Relaxed structures from a DFT study of Pd on Si's site in SiGe (F-43m)

They can include metastable forms and reference structures, such as a clean host or a free molecule. Learned potentials proposed many of the starting structures, and made any amorphous part.

A periodic cell (Ge128PdSi127), relaxed in r2SCAN:
256
Lattice="-11.0935 11.0935 11.0935 11.0935 -11.0935 11.0935 11.0935 11.0935 -11.0935" pbc="T T T"
Si 6.943 9.699 -6.943
Si 12.481 9.701 -6.93
Ge 8.332 11.09 -5.562
Ge 8.324 5.543 -5.54
Ge 13.869 5.564 -5.505
Ge 11.094 8.312 -5.546
Si 4.162 4.161 -4.163
Si 6.932 6.934 -4.161
Si 9.705 9.705 -4.163
Si 6.948 12.484 -4.187
Si 9.695 4.172 -4.123
Si 15.257 4.164 -4.136
Si 12.476 6.948 -4.133
Ge 2.773 2.776 -2.775
Ge 8.308 2.777 -2.75
Ge 13.869 2.776 -2.752
Ge 5.543 5.553 -2.771
Ge 11.089 5.559 -2.75
Ge 8.313 8.324 -2.772
Ge 5.564 11.091 -2.816
Ge 11.091 11.094 -2.775
Ge 8.311 13.866 -2.774
Ge 5.542 16.636 -2.779
Ge 2.772 19.405 -2.774
Si 4.174 12.49 -1.457
Si 4.149 1.388 -1.379
Si 9.699 1.386 -1.373
Si 15.26 1.388 -1.373
Si 1.388 4.167 -1.39
Si 6.92 4.168 -1.375
Si 12.48 4.167 -1.373
Si 4.149 6.946 -1.392
Si 9.698 6.947 -1.375
Si 6.92 9.717 -1.392
Si 9.7 12.479 -1.389
Si 6.913 15.244 -1.383
Si 4.15 18.008 -1.383
Ge 2.707 11.161 -0.143
Ge 8.31 -0.004 0.007
Ge 13.873 -0.006 0.007
Ge 19.425 -0.004 0.006
Ge 0.006 2.778 0.001
Ge 5.535 2.778 0.006
Ge 11.086 2.78 0.007
Ge 16.649 2.778 0.006
Ge 2.767 5.558 -0.001
Ge 8.298 5.569 0.005
Ge 13.871 5.557 0.006
Ge 11.089 8.332 0.006
Ge 0.015 8.352 -0.001
Ge 5.498 8.369 0
Ge 8.308 11.099 -0.001
Ge 5.515 13.852 -0.001
Ge 2.758 16.609 -0.001
Ge 0.005 19.402 -0.001
Si 1.386 1.387 1.387
Si 6.923 1.387 1.387
Si 12.48 1.387 1.387
Si 18.037 1.387 1.387
Si -1.377 4.169 1.386
Si 4.15 4.169 1.388
Si 9.693 4.174 1.387
Si 15.267 4.174 1.387
Si 12.48 6.944 1.387
Si 1.386 6.951 1.387
Si 6.9 6.966 1.385
Si 9.697 9.717 1.388
Si -1.3 9.795 1.407
Si 4.072 9.795 1.367
Pd 1.385 12.477 1.387
Si 6.915 12.48 1.387
Si -1.3 15.166 1.367
Si 4.072 15.166 1.406
Si 1.386 18.009 1.387
Si -1.377 20.792 1.388
Ge 0.006 -0.004 2.773
Ge 5.535 -0.004 2.768
Ge 11.086 -0.006 2.767
Ge 16.649 -0.004 2.767
Ge -2.762 2.778 2.767
Ge 2.766 2.778 2.773
Ge 8.31 2.778 2.767
Ge 13.873 2.78 2.767
Ge 0.005 5.558 2.775
Ge 5.533 5.562 2.771
Ge 11.088 5.557 2.767
Ge 8.305 8.334 2.771
Ge -2.725 8.369 2.774
Ge 2.758 8.352 2.775
Ge 5.515 11.109 2.775
Ge -2.742 13.852 2.775
Ge 8.308 13.862 2.775
Ge 0.014 16.609 2.775
Ge 5.498 16.592 2.774
Ge -2.761 19.399 2.771
Ge 2.767 19.402 2.775
Ge 0.065 11.16 2.918
Ge 2.705 13.8 2.914
Si 6.92 -1.394 4.149
Si 12.48 -1.393 4.147
Si 9.699 1.388 4.147
Si 15.26 1.386 4.147
Si -4.148 4.168 4.149
Si 12.479 4.167 4.147
Si -1.377 1.388 4.153
Si 4.15 1.386 4.153
Si 1.385 4.167 4.163
Si 6.923 4.168 4.151
Si -1.377 6.946 4.166
Si 9.698 6.944 4.151
Si 4.15 6.954 4.157
Si -4.148 9.717 4.166
Si 1.395 9.693 4.23
Si 6.913 9.717 4.157
Si -1.401 12.49 4.231
Si 4.172 12.471 4.229
Si 9.7 12.482 4.163
Si -4.141 15.244 4.157
Si 6.92 15.243 4.165
Si 1.376 15.266 4.229
Si -1.378 18.007 4.157
Si 4.149 18.014 4.165
Ge 5.543 -2.78 5.545
Ge 11.089 -2.785 5.524
Ge 16.646 -2.779 5.533
Ge 2.773 -0.002 5.549
Ge 8.308 -0.004 5.524
Ge 13.869 -0.002 5.526
Ge 0 2.776 5.549
Ge 5.534 2.777 5.532
Ge 11.091 2.776 5.526
Ge 16.651 2.777 5.524
Ge -2.77 5.553 5.545
Ge 2.772 5.556 5.548
Ge 8.313 5.553 5.533
Ge 13.87 5.559 5.524
Ge -5.541 8.324 5.545
Ge 11.09 8.333 5.531
Ge 8.311 11.095 5.548
Ge -5.538 13.866 5.548
Ge -0.003 8.303 5.59
Ge 5.542 8.325 5.553
Ge -2.792 11.091 5.59
Ge 2.785 11.081 5.602
Ge -0.013 13.88 5.602
Ge 5.563 13.87 5.588
Si 9.705 -6.931 6.937
Si 6.932 -4.16 6.935
Si 12.476 -4.174 6.907
Si 4.162 -1.388 6.937
Si 9.695 -1.398 6.897
Si 15.257 -1.39 6.909
Si 1.386 1.387 6.934
Si 6.919 1.384 6.907
Si 12.48 1.387 6.904
Si -1.39 4.161 6.937
Si 4.161 4.163 6.931
Si 9.703 4.164 6.91
Si 15.265 4.172 6.896
Si -4.16 6.934 6.935
Si 6.933 6.933 6.932
Si 12.483 6.948 6.906
Si -6.933 9.705 6.937
Si 9.704 9.706 6.931
Si 1.39 6.919 6.961
Si -1.391 9.703 6.958
Si 4.171 9.696 6.971
Si -4.175 12.484 6.961
Si 1.386 12.48 6.964
Si 6.947 12.477 6.96
Ge 8.332 -8.316 8.336
Ge 5.552 -5.54 8.334
Ge 11.094 -5.538 8.319
Ge 2.776 -2.761 8.336
Ge 8.324 -2.769 8.314
Ge 13.869 -2.79 8.278
Ge 5.555 0.001 8.319
Ge 11.08 -0.012 8.265
Ge 2.775 2.774 8.319
Ge 8.303 2.776 8.279
Ge 13.879 2.786 8.265
Ge -0.004 5.534 8.336
Ge 5.553 5.543 8.322
Ge 11.09 5.564 8.278
Ge -2.78 8.314 8.335
Ge 2.777 8.309 8.343
Ge 8.323 8.314 8.322
Ge -5.56 11.09 8.336
Ge -0.003 11.091 8.341
Ge 5.558 11.09 8.343
Ge 11.093 11.092 8.319
Si 12.47 -1.399 9.638
Si 9.694 1.377 9.638
Si 12.49 4.174 9.638
Si 9.716 -9.708 9.714
Si 6.943 -6.925 9.717
Si 4.167 -4.15 9.717
Si 9.716 -4.14 9.711
Si 1.385 -1.376 9.714
Si 6.953 -1.377 9.711
Si 4.166 1.388 9.704
Si 1.388 4.15 9.715
Si 6.946 4.15 9.702
Si -1.395 6.923 9.717
Si 4.168 6.921 9.719
Si 9.717 6.921 9.702
Si -4.171 9.699 9.717
Si 1.386 9.7 9.721
Si 6.946 9.699 9.719
Si 12.478 9.701 9.704
Ge 11.16 2.708 10.952
Ge 8.333 -5.532 11.096
Ge 5.561 -2.76 11.096
Ge 2.778 0.007 11.095
Ge 8.352 0.015 11.093
Ge -0.005 2.767 11.095
Ge 5.558 2.768 11.093
Ge -2.788 5.534 11.096
Ge 2.777 5.535 11.1
Ge 8.368 5.499 11.093
Ge -5.56 8.306 11.096
Ge -0.005 8.311 11.1
Ge 5.568 8.298 11.099
Ge -8.328 11.089 11.095
Si 6.966 -4.127 12.482
Si 4.168 -1.377 12.479
Si 1.386 1.387 12.48
Si 6.951 1.387 12.48
Si -1.396 4.151 12.479
Si 4.168 4.151 12.481
Si -4.193 6.901 12.482
Si 1.386 6.924 12.48
Si 6.966 6.901 12.479
Si -6.944 9.698 12.479
Si -1.401 9.693 12.48
Si 4.173 9.693 12.48
Ge 5.568 -5.524 13.862
Ge 2.777 -2.761 13.861
Ge -0.005 0.007 13.866
Ge 5.558 0.006 13.868
Ge 2.778 2.767 13.866
Ge -0.005 5.535 13.861
Ge 5.561 5.534 13.865
Ge -2.796 8.298 13.862
Ge 2.778 8.311 13.861
Si 4.168 -4.147 15.242
Si 1.388 -1.376 15.246
Si 1.385 4.15 15.246
Si -1.395 6.921 15.242
Si 4.167 6.923 15.244
Si 4.166 1.386 15.257
Ge 2.775 0 16.642
Ge -0.003 2.774 16.642
Ge -2.78 5.543 16.639
Ge 2.776 5.535 16.625
Si 1.386 1.387 18.027
